Relaxed structures: R-3m NaYS2(0001) on F-43m GaAs(111)B

4 cells of NaYS2(0001) on 4 of GaAs(111)B, with [2-1-10] along [10-1]; the film is strained by +0.9% and +0.9% in the plane and −0.7% along its normal. The learned potential PET-MAD placed the film on the substrate, for up to three pairs of terminations. DFT then relaxed up to 6 Å on each side of the interface, with the rest of the substrate held and the rest of the film rigid, and the same atoms of each slab alone.

The interface (28 As, 28 Ga, 12 Na, 24 S and 12 Y atoms), relaxed in r2SCAN+rVV10:
104
Lattice="7.9899 0 0 -3.9949 6.9194 0 0 0 56" pbc="T T F"
Ga 3.992 2.481 7.567
As -1.746 3.308 7.65
As 1.741 3.31 7.648
Ga -2.154 5.673 7.568
Ga 2.153 5.671 7.564
As -0.003 0.291 7.651
As 0 6.915 7.711
Ga 0.002 0.004 10.133
Ga -1.991 3.454 10.133
Ga 1.993 3.455 10.13
Ga 0.003 6.918 10.207
As 1.993 1.155 10.997
As 6.001 1.155 10.998
As 0.002 4.604 10.997
As 3.996 4.611 10.987
Ga 1.998 1.153 13.434
Ga 5.992 1.153 13.434
Ga 0 4.613 13.434
Ga 3.995 4.613 13.434
As 0 2.307 14.249
As 3.995 2.307 14.249
As -1.998 5.766 14.249
As 1.998 5.766 14.249
Ga 0 2.307 16.696
Ga 3.995 2.307 16.696
Ga -1.998 5.766 16.696
Ga 1.998 5.766 16.696
As 0 0 17.511
As 3.995 0 17.511
As -1.997 3.46 17.511
As 1.997 3.46 17.511
Ga 0 0 19.958
Ga 3.995 0 19.958
Ga -1.997 3.46 19.958
Ga 1.997 3.46 19.958
As 1.998 1.153 20.773
As 5.992 1.153 20.773
As 0 4.613 20.773
As 3.995 4.613 20.773
Ga 1.998 1.153 23.219
Ga 5.992 1.153 23.219
Ga 0 4.613 23.219
Ga 3.995 4.613 23.219
As 3.999 2.309 23.928
As 0.003 2.306 24.01
As -1.996 5.769 24.045
As 1.979 5.762 24.148
Ga 4.122 2.398 26.304
Ga -0.078 2.226 26.445
Ga -2.094 5.734 26.496
Ga 2.134 5.873 26.674
As 2.011 3.389 27.243
As 3.891 0.127 27.342
As -1.985 3.454 27.423
As 0.093 0.05 27.559
Ga 2.916 1.841 28.924
Na 6.135 1.114 29.408
Na -0.099 4.653 29.388
S 3.874 2.272 30.957
S -0.054 2.351 31.058
S -2.044 5.781 31.079
S 1.884 5.777 31.066
Y 7.929 -0.001 32.477
Y 1.887 3.497 32.546
Y 5.954 3.518 32.525
Y -0.099 6.884 32.57
S 1.913 1.18 34.032
S 5.904 1.186 33.995
S 3.916 4.607 34.005
S -0.086 4.608 34.075
Na -0.084 2.32 35.792
Na 3.911 2.32 35.792
Na -2.082 5.78 35.792
Na 1.913 5.78 35.792
S 3.912 0.013 37.548
S 7.907 0.013 37.548
S 1.915 3.473 37.548
S 5.909 3.473 37.548
Y 1.914 1.168 39.049
Y 5.909 1.168 39.049
Y -0.084 4.628 39.049
Y 3.911 4.628 39.049
S -0.084 2.32 40.549
S 3.911 2.32 40.549
S -2.082 5.78 40.549
S 1.913 5.78 40.549
Na 3.911 0.013 42.305
Na 7.906 0.013 42.305
Na 1.913 3.473 42.305
Na 5.908 3.473 42.305
S 1.937 1.152 44.076
S 5.884 1.18 44.076
S -0.109 4.64 44.076
S 3.934 4.612 44.076
Y -0.063 2.307 45.533
Y 1.935 5.767 45.533
Y 3.89 2.331 45.607
Y -2.103 5.791 45.607
S 7.891 0.023 47.036
S 1.899 3.483 47.036
S 3.929 0.002 47.105
S 5.927 3.462 47.105
Na 5.938 1.15 48.439
Na -0.055 4.61 48.439

The strained slab of R-3m NaYS2(0001) alone (12 Na, 24 S and 12 Y atoms), relaxed in r2SCAN+rVV10:
48
Lattice="7.9899 0 0 -3.9949 6.9194 0 0 0 32" pbc="T T F"
Na 5.878 1.188 6.611
Na -0.115 4.647 6.612
S -0.106 2.336 7.948
S 1.892 5.797 7.947
S 3.926 2.317 8.011
S -2.068 5.777 8.012
Y 7.928 0.004 9.44
Y 1.936 3.463 9.44
Y 3.89 0.028 9.518
Y 5.888 3.488 9.521
S 1.887 1.184 10.974
S 5.931 1.156 10.975
S -0.061 4.616 10.975
S 3.885 4.644 10.975
Na -0.086 2.324 12.742
Na 3.909 2.324 12.742
Na -2.084 5.783 12.742
Na 1.911 5.783 12.742
S 3.91 0.016 14.498
S 7.905 0.016 14.498
S 1.912 3.476 14.498
S 5.907 3.476 14.498
Y 1.912 1.171 15.998
Y 5.906 1.171 15.998
Y -0.086 4.631 15.998
Y 3.909 4.631 15.998
S -0.086 2.324 17.499
S 3.909 2.324 17.499
S -2.084 5.784 17.499
S 1.911 5.784 17.499
Na 3.909 0.017 19.255
Na 7.904 0.017 19.255
Na 1.911 3.477 19.255
Na 5.906 3.477 19.255
S 1.935 1.156 21.026
S 5.882 1.184 21.026
S -0.111 4.644 21.026
S 3.932 4.616 21.026
Y -0.065 2.311 22.483
Y 1.932 5.77 22.483
Y 3.888 2.335 22.557
Y -2.105 5.795 22.557
S 7.889 0.027 23.986
S 1.896 3.486 23.986
S 3.927 0.006 24.055
S 5.925 3.466 24.055
Na 5.936 1.153 25.389
Na -0.057 4.613 25.389

The interface (28 As, 28 Ga, 12 Na, 24 S and 12 Y atoms), relaxed in r2SCAN+rVV10:
104
Lattice="7.9899 0 0 -3.9949 6.9194 0 0 0 57.6" pbc="T T F"
As -2.003 5.761 7.024
Ga -2.003 3.704 8.583
Ga -3.782 6.794 8.591
Ga -0.223 6.79 8.593
As 5.984 1.148 9.111
Ga 1.994 3.463 9.466
As 1.994 1.129 9.731
As -0.03 4.619 9.731
As 4.017 4.624 9.734
Ga 5.992 1.155 11.828
Ga 1.997 1.166 12.152
Ga 0.011 4.606 12.152
Ga 3.985 4.607 12.156
As 0 2.307 12.887
As 3.995 2.307 12.887
As -1.998 5.766 12.887
As 1.998 5.766 12.887
Ga 0 2.307 15.333
Ga 3.995 2.307 15.333
Ga -1.998 5.766 15.333
Ga 1.998 5.766 15.333
As 0 0 16.149
As 3.995 0 16.149
As -1.997 3.46 16.149
As 1.997 3.46 16.149
Ga 0 0 18.595
Ga 3.995 0 18.595
Ga -1.997 3.46 18.595
Ga 1.997 3.46 18.595
As 1.998 1.153 19.41
As 5.992 1.153 19.41
As 0 4.613 19.41
As 3.995 4.613 19.41
Ga 1.998 1.153 21.857
Ga 5.992 1.153 21.857
Ga 0 4.613 21.857
Ga 3.995 4.613 21.857
As 0 2.307 22.672
As 3.995 2.307 22.672
As -1.998 5.766 22.672
As 1.998 5.766 22.672
Ga -0.003 2.274 25.119
Ga 3.99 2.297 25.131
Ga -2.013 5.789 25.128
Ga 2.009 5.793 25.127
As -1.976 3.474 25.916
As 1.967 3.479 25.915
As 3.994 6.918 25.95
As -0.003 6.896 25.986
Ga 2.456 3.167 28.272
Ga 5.54 3.169 28.278
Ga -0.002 0.01 28.395
Ga 3.989 0.52 28.393
As 3.99 4.658 29.399
As 1.919 1.14 29.467
As 6.063 1.125 29.469
Na 2.093 3.353 31.703
Na 5.974 3.352 31.7
S 0.039 2.208 33.146
S 4.035 2.191 33.186
S -1.963 5.618 33.2
S 2.042 5.618 33.205
Y 2.032 1.002 34.623
Y 6.036 1.002 34.625
Y 0.039 4.506 34.679
Y 4.034 4.504 34.695
S 2.031 3.313 36.178
S 6.035 3.313 36.179
S 0.038 6.813 36.169
S 4.034 6.815 36.174
Na 0.037 2.182 37.92
Na 4.032 2.182 37.92
Na -1.961 5.642 37.92
Na 2.034 5.642 37.92
S 2.034 1.027 39.676
S 6.029 1.027 39.676
S 0.037 4.487 39.676
S 4.032 4.487 39.676
Y 2.035 3.336 41.176
Y 6.03 3.336 41.176
Y 0.038 6.795 41.176
Y 4.033 6.795 41.176
S 0.037 2.182 42.677
S 4.032 2.182 42.677
S -1.96 5.642 42.677
S 2.035 5.642 42.677
Na 2.034 1.029 44.432
Na 6.029 1.029 44.432
Na 0.037 4.489 44.432
Na 4.032 4.489 44.432
S 2.034 3.363 46.204
S 6.029 3.363 46.204
S 0.036 6.767 46.204
S 4.031 6.767 46.204
Y 0.036 2.157 47.661
Y 4.031 2.157 47.661
Y -1.961 5.666 47.735
Y 2.034 5.666 47.735
S 2.035 1.046 49.164
S 6.03 1.046 49.164
S 0.036 4.467 49.233
S 4.031 4.467 49.233
Na 2.034 3.301 50.566
Na 6.029 3.301 50.566
